Relaxed surfaces of Sn4SeAs2 (R-3m)

Miller indices refer to the conventional cell with roughly a = 4.1 Å, c = 36.0 Å. A slab's termination, or an adsorbate's site, needn't be the most stable one. Unless it was free, the lattice is the bulk crystal's, which may come from another functional.

A (10-17) slab (8 As, 4 Se and 16 Sn atoms), relaxed in r2SCAN+rVV10:
28
Lattice="4.1813 0 0 -2.0907 14.5687 0 0 0 23.3976" pbc="T T F"
As 2.091 6.23 7.217
Sn 0 0.034 7.282
Se 2.091 1.93 7.29
Sn 0 4.277 7.305
As 0 12.326 7.312
Sn 0 8.099 7.486
Sn 2.091 10.612 7.525
Sn 2.091 6.16 9.994
Sn 0 12.572 10.009
Sn 2.091 1.988 10.077
Se 0 4.069 10.058
As 2.091 14.431 10.117
As 0 8.277 10.267
Sn 2.091 10.057 10.468
Sn 0 0.179 12.93
As 2.091 1.96 13.131
Se 2.091 6.167 13.34
Sn 0 8.249 13.321
As 2.091 10.374 13.281
Sn 0 4.076 13.404
Sn 0 12.233 13.388
Sn 2.091 2.138 15.911
Sn 2.091 14.193 15.873
Sn 2.091 5.959 16.093
Se 0 8.307 16.108
Sn 2.091 10.202 16.116
As 0 12.479 16.086
As 0 4.007 16.18

A (10-14) slab (8 As, 4 Se and 16 Sn atoms), relaxed in r2SCAN+rVV10:
28
Lattice="4.1813 0 0 0 12.8128 0 0 0 27.3917" pbc="T T F"
Sn 0 2.797 7.465
As 2.091 4.538 7.803
Sn 0 6.717 8.306
Se 2.091 8.654 8.7
Sn 0 10.812 9.216
As 2.091 0.016 9.601
Sn 0 1.7 10.275
Sn 2.091 4.236 10.474
As 0 6.002 11.061
Sn 2.091 8.062 11.434
Se 0 10.134 11.877
Sn 2.091 12.167 12.303
As 0 1.373 13.008
Sn 2.091 3.134 13.509
Sn 0 5.585 13.883
As 2.091 7.346 14.384
Sn 0 9.365 15.089
Se 2.091 11.398 15.515
Sn 0 0.657 15.958
As 2.091 2.717 16.331
Sn 0 4.484 16.918
Sn 2.091 7.019 17.117
As 0 8.703 17.791
Sn 2.091 10.72 18.176
Se 0 0.065 18.692
Sn 2.091 2.002 19.086
As 0 4.181 19.588
Sn 2.091 5.922 19.926

A (01-12) slab (8 As, 4 Se and 16 Sn atoms), relaxed in r2SCAN+rVV10:
28
Lattice="4.1813 0 0 0 12.1113 0 0 0 28.9705" pbc="T T F"
Sn 0 0.803 7.476
Sn 0 5.656 8.435
As 2.091 2.247 8.659
Se 0 10.772 9.123
As 2.091 6.935 9.692
Sn 0 3.255 10.297
Sn 2.091 0.008 10.508
Sn 0 8.523 11.143
Sn 2.091 5.246 11.803
As 0 1.428 12.266
Se 2.091 9.864 12.679
As 0 6.377 13.262
Sn 2.091 2.598 13.67
Sn 0 11.321 14.266
Sn 2.091 7.849 14.705
Sn 0 4.461 15.3
As 2.091 0.682 15.708
Se 0 9.306 16.292
As 2.091 5.631 16.705
Sn 0 1.813 17.168
Sn 2.091 10.647 17.828
Sn 0 7.051 18.463
Sn 2.091 3.804 18.673
As 0 0.124 19.279
Se 2.091 8.398 19.847
As 0 4.812 20.311
Sn 2.091 1.402 20.536
Sn 2.091 6.256 21.495

A (1 0 -1 19) slab (14 As, 7 Se and 28 Sn atoms), relaxed in r2SCAN+rVV10:
49
Lattice="4.1813 0 0 -2.0907 25.8228 0 0 0 29.5618" pbc="T T F"
Sn 0 2.543 7.079
As 2.091 0.771 7.687
Sn 2.091 5.696 8.698
Sn 2.091 24.906 8.673
As 0 3.977 9.453
Se 0 22.741 9.763
Sn 2.091 2.055 10.217
Sn 0 8.773 10.442
Sn 2.091 21.114 10.674
As 2.091 7.047 11.13
Se 0 0.126 11.252
As 0 18.906 11.771
Sn 0 5.147 12.138
Sn 2.091 11.91 12.151
Sn 0 24.133 12.217
Sn 2.091 17.462 12.793
As 0 10.18 12.869
Se 2.091 3.309 13.095
As 2.091 22.188 13.301
Sn 0 14.981 13.843
Sn 2.091 8.305 13.868
Sn 0 20.484 13.905
Sn 0 1.465 14.053
As 2.091 13.28 14.59
Se 0 6.432 14.781
As 0 25.407 14.971
Sn 0 11.399 15.508
Sn 2.091 4.559 15.693
Sn 2.091 18.203 15.657
Sn 2.091 23.706 15.719
As 0 16.499 16.261
Se 2.091 9.555 16.467
As 0 2.684 16.693
Sn 0 21.225 16.769
Sn 2.091 14.553 17.344
Sn 2.091 0.954 17.411
Sn 0 7.717 17.424
As 2.091 19.781 17.791
Se 0 12.738 18.309
As 2.091 5.817 18.432
Sn 0 17.573 18.888
Sn 0 4.091 19.119
Sn 2.091 10.81 19.345
Se 2.091 15.946 19.799
As 0 8.887 20.109
Sn 2.091 7.168 20.864
Sn 0 13.781 20.889
As 2.091 12.093 21.875
Sn 0 10.321 22.483

A (1 0 -1 16) slab (12 As, 6 Se and 24 Sn atoms), relaxed in r2SCAN+rVV10:
42
Lattice="4.1813 0 0 0 22.668 0 0 0 28.2414" pbc="T T F"
Sn 0 2.85 7.096
As 2.091 1.039 7.573
Sn 0 21.947 8.421
Sn 2.091 5.884 9.008
Se 2.091 19.701 9.36
As 0 4.112 9.575
Sn 0 18.008 10.146
Sn 2.091 2.122 10.197
Sn 0 8.78 10.959
Se 0 0.123 11.066
As 2.091 15.744 11.08
As 2.091 7.008 11.56
Sn 2.091 20.9 11.904
Sn 0 14.229 11.994
Sn 0 5.031 12.401
As 0 18.894 12.843
Sn 2.091 11.708 12.871
Se 2.091 3.119 13.155
Sn 2.091 17.15 13.332
As 0 9.964 13.491
Sn 0 1.227 13.972
Sn 2.091 8.028 14.27
As 2.091 21.959 14.75
Sn 0 14.774 14.91
Se 0 6.137 15.086
As 2.091 13.029 15.398
Sn 0 20.215 15.37
Sn 2.091 4.224 15.84
Sn 2.091 17.695 16.248
Sn 0 11.023 16.338
As 0 2.247 16.681
Se 2.091 9.132 17.175
As 0 16.18 17.162
Sn 2.091 0.476 17.283
Sn 0 7.133 18.044
Sn 2.091 13.916 18.095
As 2.091 5.143 18.667
Se 0 12.222 18.881
Sn 0 3.371 19.234
Sn 2.091 9.976 19.821
As 0 8.217 20.669
Sn 2.091 6.406 21.145

A (0001) slab (2 As, 1 Se and 4 Sn atoms), relaxed in r2SCAN+rVV10:
7
Lattice="4.1813 0 0 -2.0907 3.6211 0 0 0 23.991" pbc="T T F"
Sn 0 0 7.102
As 0 2.414 8.536
Sn 2.091 1.207 10.286
Se 0 0 11.996
Sn 0 2.414 13.705
As 2.091 1.207 15.455
Sn 0 0 16.889

A (1 0 -1 10) slab (10 As, 5 Se and 20 Sn atoms), relaxed in r2SCAN+rVV10:
35
Lattice="4.1813 0 0 0 16.9279 0 0 0 26.2821" pbc="T T F"
As 2.091 1.733 7.234
Sn 0 3.57 7.21
Sn 0 16.703 7.693
Se 2.091 14.393 8.119
Sn 0 12.492 8.448
As 2.091 10.241 8.844
Sn 0 8.566 9.29
Sn 2.091 6.064 9.653
As 0 4.189 9.936
Sn 2.091 2.154 10.043
Se 0 0.021 10.433
Sn 2.091 14.903 10.837
As 0 12.804 11.272
Sn 2.091 10.942 11.457
Sn 0 8.491 12.3
As 2.091 6.688 12.356
Sn 0 4.548 12.762
Se 2.091 2.582 13.141
Sn 0 0.616 13.52
As 2.091 15.404 13.926
Sn 0 13.601 13.983
Sn 2.091 11.15 14.825
As 0 9.288 15.01
Sn 2.091 7.189 15.445
Se 0 5.143 15.849
Sn 2.091 3.01 16.239
As 0 0.975 16.347
Sn 2.091 16.028 16.629
Sn 0 13.526 16.992
As 2.091 11.851 17.438
Sn 0 9.599 17.834
Se 2.091 7.699 18.163
Sn 0 5.389 18.589
As 2.091 3.431 19.048
Sn 0 1.594 19.072

A (21-34) slab (16 As, 8 Se and 32 Sn atoms), relaxed in r2SCAN+rVV10:
56
Lattice="11.0628 0 0 -1.5804 12.0078 0 0 0 24.979" pbc="T T F"
As 5.559 7.763 7.406
Sn 3.299 6.281 7.507
Sn 7.917 9.643 7.7
Se -0.771 11.37 7.811
Sn 3.07 1.164 8.125
As 5.499 2.9 8.165
Sn 7.673 4.433 8.604
Sn -0.654 6.512 8.617
As 1.605 8.029 8.825
Sn 4.142 9.63 8.822
Se 6.391 11.44 9.069
Sn 10.376 1.25 9.237
As 1.566 3.135 9.473
Sn 3.992 4.453 9.772
Sn 6.349 6.847 9.781
As 8.753 8.23 10.009
Sn 0.047 10.078 10.104
Sn 6.233 1.595 10.442
Se 2.279 11.904 10.424
As 8.669 3.322 10.907
Sn -0.074 4.78 11.044
Sn 2.336 7.01 11.217
As 4.761 8.43 11.394
Sn 7.108 10.295 11.606
Se 10.978 0.1 11.675
Sn 2.322 1.829 11.833
As 4.759 3.504 12.197
Sn 7.115 4.951 12.413
Sn 9.479 7.265 12.566
As 0.772 8.712 12.782
Sn 3.209 10.387 13.146
Se 7.196 0.108 13.304
Sn 9.486 1.92 13.373
As 0.77 3.786 13.586
Sn 3.195 5.205 13.762
Sn 5.605 7.436 13.935
As 7.925 8.894 14.072
Sn -0.701 10.621 14.537
Se 3.253 0.312 14.555
Sn 5.484 2.137 14.875
As 7.841 3.986 14.97
Sn 10.245 5.369 15.198
Sn 1.54 7.763 15.207
As 3.965 9.08 15.506
Sn 6.218 10.965 15.742
Se 10.204 0.776 15.91
Sn 1.39 2.586 16.157
As 3.926 4.186 16.155
Sn 6.185 5.704 16.362
Sn 8.921 7.783 16.375
As 0.032 9.316 16.814
Sn 2.461 11.052 16.854
Se 6.302 0.846 17.168
Sn 8.678 2.573 17.279
Sn 2.233 5.934 17.473
As -0.028 4.453 17.573

A (1 0 -1 13) slab (10 As, 5 Se and 20 Sn atoms), relaxed in r2SCAN+rVV10:
35
Lattice="4.1813 0 0 -2.0907 19.6744 0 0 0 26.3939" pbc="T T F"
Sn 0.002 3.243 7.194
As 2.092 1.406 7.439
Sn 2.092 19.224 8.08
Se 0.001 16.873 8.791
Sn 2.092 6.022 9.37
Sn 2.092 15.111 9.405
As 0.001 4.199 9.812
As 0.001 12.775 10.137
Sn 2.092 2.16 10.21
Se 0.001 0.083 10.793
Sn 2.092 11.188 10.918
Sn 0.001 17.804 11.445
Sn -0.002 8.636 11.575
As 2.09 6.847 12.028
As 2.091 15.736 12.18
Sn 0.001 13.957 12.517
Sn 0 4.823 12.607
Se 2.091 2.888 13.197
Sn 0 0.953 13.787
Sn 2.09 11.493 13.877
As 0 9.715 14.214
As 0.001 18.604 14.366
Sn 2.093 16.815 14.819
Sn 2.09 7.647 14.949
Sn -0.002 14.262 15.476
Se -0.001 5.693 15.601
Sn 2.09 3.616 16.184
As 2.089 12.676 16.257
As -0.001 1.577 16.582
Sn -0.001 10.339 16.989
Sn -0.001 19.428 17.024
Se 2.089 8.577 17.603
Sn -0.002 6.226 18.314
As 2.089 4.37 18.955
Sn -0.002 2.534 19.2

A (1 1 -2 21) slab (16 As, 8 Se and 32 Sn atoms), relaxed in r2SCAN+rVV10:
56
Lattice="7.2423 0 0 -1.207 18.8422 0 0 0 23.8567" pbc="T T F"
As 4.818 8.415 7.242
Sn 3.811 11.005 7.316
Se 2.43 13.995 7.303
As 1.175 0.519 7.398
Sn 1.355 16.508 7.453
Sn 6.021 5.912 7.625
Sn 0.046 2.872 7.687
Sn 4.789 14.903 8.411
Sn -0.187 9.402 8.475
Se 5.998 12.322 8.485
Sn 3.452 1.288 8.624
As 1.164 6.805 8.714
As 3.565 17.74 8.675
Sn 2.319 4.352 9.028
Sn 3.628 8.012 9.653
Sn 1.305 13.378 9.72
Sn -1.186 18.589 9.718
Se 2.598 10.778 9.77
As 0.075 16.126 9.95
As 4.759 5.252 10.051
Sn 5.938 2.792 10.353
As 3.764 14.56 11.044
Sn 2.463 17.041 11.033
Se 6.108 9.122 11.082
Sn 4.886 11.776 11.072
Sn 0.059 6.454 11.207
As 1.118 3.672 11.402
Sn 2.37 1.222 11.518
Sn 6.079 15.353 12.338
As 0.089 12.903 12.455
Sn 1.148 10.121 12.649
As 4.685 2.015 12.813
Sn 3.563 4.799 12.785
Se 2.341 7.453 12.775
Sn 4.78 18.376 12.824
Sn 2.511 13.783 13.504
As 3.691 11.323 13.806
As 1.132 0.449 13.906
Sn -0.097 3.197 14.136
Se 5.852 5.797 14.086
Sn 1.186 16.828 14.139
Sn 4.821 8.563 14.204
Sn 6.13 12.223 14.829
As 0.043 9.77 15.142
Sn 4.997 15.287 15.232
As 3.677 17.678 15.182
Sn 3.66 1.672 15.446
Se 2.451 4.253 15.372
Sn 1.394 7.173 15.381
Sn 2.429 10.663 16.232
Sn 1.161 13.703 16.17
Sn 7.095 0.067 16.404
Sn 4.638 5.57 16.541
As 0.032 16.056 16.459
Se 6.019 2.58 16.554
As 3.632 8.16 16.615

A (2 1 -3 10) slab (16 As, 8 Se and 32 Sn atoms), relaxed in r2SCAN+rVV10:
56
Lattice="11.0628 0 0 1.5804 12.715 0 0 0 24.152" pbc="T T F"
As 8.759 3.079 7.235
Sn 10.938 4.65 7.355
Sn 6.387 1.403 7.582
Se 5.545 12.215 7.669
Sn 3.287 10.581 7.839
As 11.87 8.58 8.032
Sn 7.261 5.002 8.408
As 4.795 3.555 8.452
Sn 9.635 7.224 8.46
Sn 2.585 1.753 8.606
Se 1.677 12.551 8.813
Sn 10.583 10.795 9.021
As 7.884 9.149 9.35
Sn 9.466 2.253 9.739
Sn 3.139 5.48 9.718
Sn 5.671 7.617 9.65
As 0.783 3.993 9.866
Se 7.053 0.546 10.089
Sn 6.355 11.493 10.212
As 3.959 9.63 10.419
Sn 1.575 8.145 10.581
Sn 5.52 2.764 11.049
Sn 10.317 5.88 11.046
As 7.952 4.452 11.061
Se 3.077 1.036 11.252
Sn 2.367 12.007 11.568
As 11.078 10.168 11.777
Sn 8.67 8.83 11.903
Sn 6.344 6.341 12.249
As 3.935 5.003 12.375
Sn 1.584 3.163 12.584
Se 10.356 1.419 12.9
Sn 4.697 9.29 13.106
As 7.062 10.718 13.091
Sn 9.493 12.407 13.103
Sn 2.376 7.025 13.571
As 11.055 5.541 13.733
Sn 8.659 3.677 13.94
Se 6.381 1.909 14.063
As 3.168 11.177 14.286
Sn 3.967 0.202 14.413
Sn 11.875 9.691 14.434
Sn 9.343 7.553 14.502
As 7.13 6.021 14.802
Sn 4.431 4.376 15.131
Se 2.274 2.619 15.339
Sn 10.849 0.702 15.546
Sn 5.379 7.946 15.692
Sn 7.753 10.169 15.744
As 10.219 11.616 15.7
As 3.144 6.59 16.12
Sn 0.664 4.589 16.313
Se 9.469 2.955 16.483
Sn 7.047 1.052 16.57
Sn 4.076 10.521 16.797
As 6.255 12.092 16.917

A (21-31) slab (16 As, 8 Se and 32 Sn atoms), relaxed in r2SCAN+rVV10:
56
Lattice="11.0628 0 0 2.3706 11.8771 0 0 0 26.2158" pbc="T T F"
Sn 6.394 6.848 7.406
As 8.706 8.239 7.579
Sn 10.987 10.023 8.056
Se 2.377 11.826 8.368
Sn 2.5 6.819 8.732
Sn 2.213 1.654 8.859
As 4.731 8.372 8.998
As 4.769 3.434 9.084
Sn 7.331 9.97 9.191
Se 9.556 11.75 9.598
Sn 6.766 5.014 9.844
Sn 9.446 7.006 9.857
Sn 9.588 1.677 9.986
As 11.89 8.446 10.232
As 0.781 3.507 10.417
Sn 3.135 10.248 10.49
Sn 3.195 4.797 10.795
Se 3.08 0.188 10.999
Sn 5.417 1.836 11.207
Sn 5.531 7.285 11.331
As 7.946 8.565 11.635
As 7.88 3.576 11.879
Sn 10.272 10.354 12.012
Sn 10.206 4.995 12.183
Se 10.183 0.253 12.272
Sn 1.532 1.944 12.634
Sn 1.542 7.191 12.633
As 3.997 3.615 13.13
As 3.905 8.63 13.086
Sn 6.36 5.055 13.583
Sn 6.37 10.302 13.582
Se 6.412 0.115 13.944
Sn 8.759 7.25 14.033
Sn 8.692 1.891 14.204
As 11.085 8.669 14.337
As 11.019 3.68 14.581
Sn 2.371 4.96 14.885
Sn 2.485 10.41 15.008
Se 2.451 0.18 15.217
Sn 4.707 7.448 15.421
Sn 4.767 1.997 15.726
As 7.121 8.738 15.799
As 7.075 3.799 15.984
Sn 9.377 10.568 16.23
Sn 9.519 5.239 16.359
Sn 12.199 7.232 16.371
Se 9.408 0.496 16.618
Sn 0.571 2.276 17.024
As 3.133 8.811 17.132
As 3.171 3.873 17.218
Sn 5.689 10.591 17.357
Sn 5.402 5.426 17.484
Se 5.525 0.419 17.848
Sn 7.978 2.222 18.159
As 10.259 4.006 18.637
Sn 1.508 5.397 18.809

A (21-31) slab (24 As, 12 Se and 48 Sn atoms), relaxed in r2SCAN+rVV10:
84
Lattice="11.0628 0 0 2.3706 11.8771 0 0 0 31.6864" pbc="T T F"
Sn 6.437 6.84 7.421
As 8.743 8.258 7.56
Sn 11.011 10.032 8.095
Se 2.399 11.858 8.399
Sn 2.513 6.844 8.698
Sn 2.233 1.681 8.866
As 4.748 8.382 8.968
As 4.776 3.469 9.082
Sn 7.347 9.989 9.162
Se 9.579 11.773 9.649
Sn 6.823 4.998 9.818
Sn 9.468 7.018 9.833
Sn 9.626 1.673 10.044
As 11.923 8.438 10.247
As 0.808 3.513 10.413
Sn 3.155 10.244 10.514
Sn 3.211 4.833 10.807
Se 3.125 0.183 11.023
Sn 5.439 1.902 11.249
Sn 5.525 7.26 11.294
As 7.939 8.578 11.615
As 7.89 3.609 11.9
Sn 10.263 10.35 12.017
Sn 10.249 5.009 12.196
Se 10.265 0.207 12.339
Sn 1.566 1.979 12.665
Sn 1.578 7.202 12.684
As 3.933 8.646 13.089
As 3.989 3.637 13.194
Sn 6.32 10.391 13.416
Sn 6.35 5.06 13.656
Se 6.361 0.163 13.817
Sn 8.736 7.233 13.99
Sn 8.688 1.918 14.218
As 11.075 8.678 14.417
As 11.054 3.689 14.562
Sn 2.418 10.406 14.846
Sn 2.377 5.106 14.948
Se 2.395 0.219 15.155
Sn 4.717 7.275 15.354
Sn 4.774 1.978 15.583
As 7.11 8.733 15.711
As 7.114 3.722 15.975
Sn 9.449 10.477 16.103
Sn 9.506 5.181 16.332
Se 9.458 0.36 16.532
Sn 11.846 7.35 16.738
Sn 0.743 2.049 16.841
As 3.17 8.767 17.124
As 3.149 3.778 17.269
Sn 5.536 10.538 17.469
Sn 5.488 5.222 17.696
Se 5.492 0.415 17.869
Sn 7.873 7.395 18.031
Sn 7.904 2.064 18.27
As 10.235 8.819 18.492
As 10.291 3.81 18.597
Sn 1.582 5.254 19.002
Sn 12.658 10.476 19.022
Se 1.588 0.372 19.348
Sn 3.975 7.446 19.49
Sn 3.961 2.106 19.669
As 6.334 8.847 19.786
As 6.284 3.877 20.071
Sn 8.698 5.196 20.393
Sn 8.784 10.553 20.437
Se 8.728 0.395 20.663
Sn 11.012 7.622 20.88
Sn 11.069 2.212 21.173
As 2.352 8.942 21.274
As 2.3 4.017 21.439
Sn 4.597 10.783 21.642
Sn 4.755 5.437 21.854
Sn 7.401 7.458 21.869
Se 4.645 0.683 22.037
Sn 6.877 2.467 22.524
As 9.448 8.986 22.604
As 9.475 4.073 22.719
Sn 11.99 10.774 22.82
Sn 11.71 5.612 22.988
Se 0.761 0.598 23.287
Sn 3.213 2.423 23.592
As 5.48 4.197 24.126
Sn 7.787 5.615 24.265
